Relaxed structures: P-4m2 AlInP2(100) [zincblende (110)] on R3m BaTiO3(11-20)

1 cell of AlInP2(100) on 1 of BaTiO3(11-20), with [010] along [1-10-1]; the film is strained by +0.1% and −0.4% in the plane and +0.3% along its normal. The learned potential PET-MAD placed the film on the substrate, for up to three pairs of terminations. DFT then relaxed up to 6 Å on each side of the interface, with the rest of the substrate held and the rest of the film rigid, and the same atoms of each slab alone.

The strained slab of P-4m2 AlInP2(100) [zincblende (110)] alone (5 Al, 5 In and 10 P atoms), relaxed in r2SCAN+rVV10:
20
Lattice="4.0016 0 0 0.0153 5.6645 0 0 0 32" pbc="T T F"
P 3.864 1.637 6.786
Al 1.865 2.66 7.462
In 3.86 0.219 8.917
P 1.872 4.342 9.087
P 3.867 1.717 11.008
Al 1.868 3.014 11.066
In 3.859 0.203 13.042
P 1.871 4.314 13.043
P 3.866 1.748 15.048
Al 1.867 3.033 15.047
In 3.859 0.203 17.052
P 1.871 4.314 17.052
P 3.866 1.748 19.057
Al 1.867 3.033 19.057
In 3.855 0.182 21.026
P 1.867 4.287 21.076
P 3.859 1.719 23.07
Al 1.86 3.006 23.12
In 3.87 5.442 24.636
P 1.867 4.114 25.214

The interface (5 Al, 7 Ba, 5 In, 21 O, 10 P and 7 Ti atoms), relaxed in r2SCAN+rVV10:
55
Lattice="4.0016 0 0 0.0153 5.6645 0 0 0 53.76" pbc="T T F"
O 1.975 4.232 7.122
Ba 3.998 5.642 8.154
O 3.96 2.667 8.297
Ti 2.004 3.031 8.377
O 1.957 1.244 9.638
O 1.97 4.158 9.788
Ti 2.058 0.079 11.095
O 3.941 5.612 11.099
Ba 4.006 2.823 11.152
O 1.961 1.338 12.517
O 1.969 4.17 12.552
O 3.941 2.771 13.948
Ti 2.047 2.886 13.948
Ba 4.014 5.661 13.948
O 1.969 4.17 15.344
O 1.961 1.338 15.379
Ti 2.039 0.054 16.775
Ba 4.007 2.829 16.775
O 3.949 5.604 16.775
O 1.961 1.338 18.17
O 1.969 4.17 18.206
O 3.941 2.771 19.601
Ti 2.047 2.886 19.601
Ba 4.014 5.661 19.601
O 1.968 4.159 20.983
O 1.961 1.338 21.076
Ba 0.011 2.798 22.383
O 3.931 5.591 22.439
Ti 2.067 0.045 22.463
O 1.969 4.131 23.776
O 1.938 1.197 23.952
O 3.928 2.671 25.101
Ti 2.063 2.901 25.088
Ba 4.008 5.547 25.518
O 1.941 4 26.523
P 3.871 1.519 28.291
In 1.873 3.02 28.502
Al 3.872 0.368 30.332
P 1.885 4.731 30.333
In 1.88 3.176 32.347
P 3.88 1.626 32.361
Al 3.876 0.334 34.358
P 1.888 4.713 34.358
P 3.88 1.616 36.363
In 1.881 3.168 36.363
Al 3.876 0.334 38.368
P 1.888 4.713 38.368
P 3.88 1.616 40.373
In 1.881 3.168 40.373
Al 3.872 0.313 42.348
P 1.885 4.68 42.409
P 3.873 1.639 44.329
In 1.872 3.178 44.498
Al 3.889 5.619 45.951
P 1.885 4.598 46.628

The strained slab of P-4m2 AlInP2(100) [zincblende (110)] alone (5 Al, 5 In and 10 P atoms), relaxed in r2SCAN+rVV10:
20
Lattice="4.0016 0 0 0.0153 5.6645 0 0 0 32" pbc="T T F"
P 3.884 1.421 6.777
In 1.883 2.759 7.346
Al 3.882 0.329 8.874
P 1.895 4.695 8.923
P 3.886 1.591 10.928
In 1.887 3.147 10.957
Al 3.882 0.326 12.943
P 1.895 4.705 12.944
P 3.886 1.607 14.949
In 1.888 3.16 14.948
Al 3.882 0.326 16.953
P 1.895 4.705 16.954
P 3.886 1.607 18.959
In 1.888 3.16 18.958
Al 3.879 0.304 20.933
P 1.891 4.672 20.995
P 3.879 1.631 22.914
In 1.879 3.169 23.083
Al 3.895 5.611 24.536
P 1.892 4.589 25.214
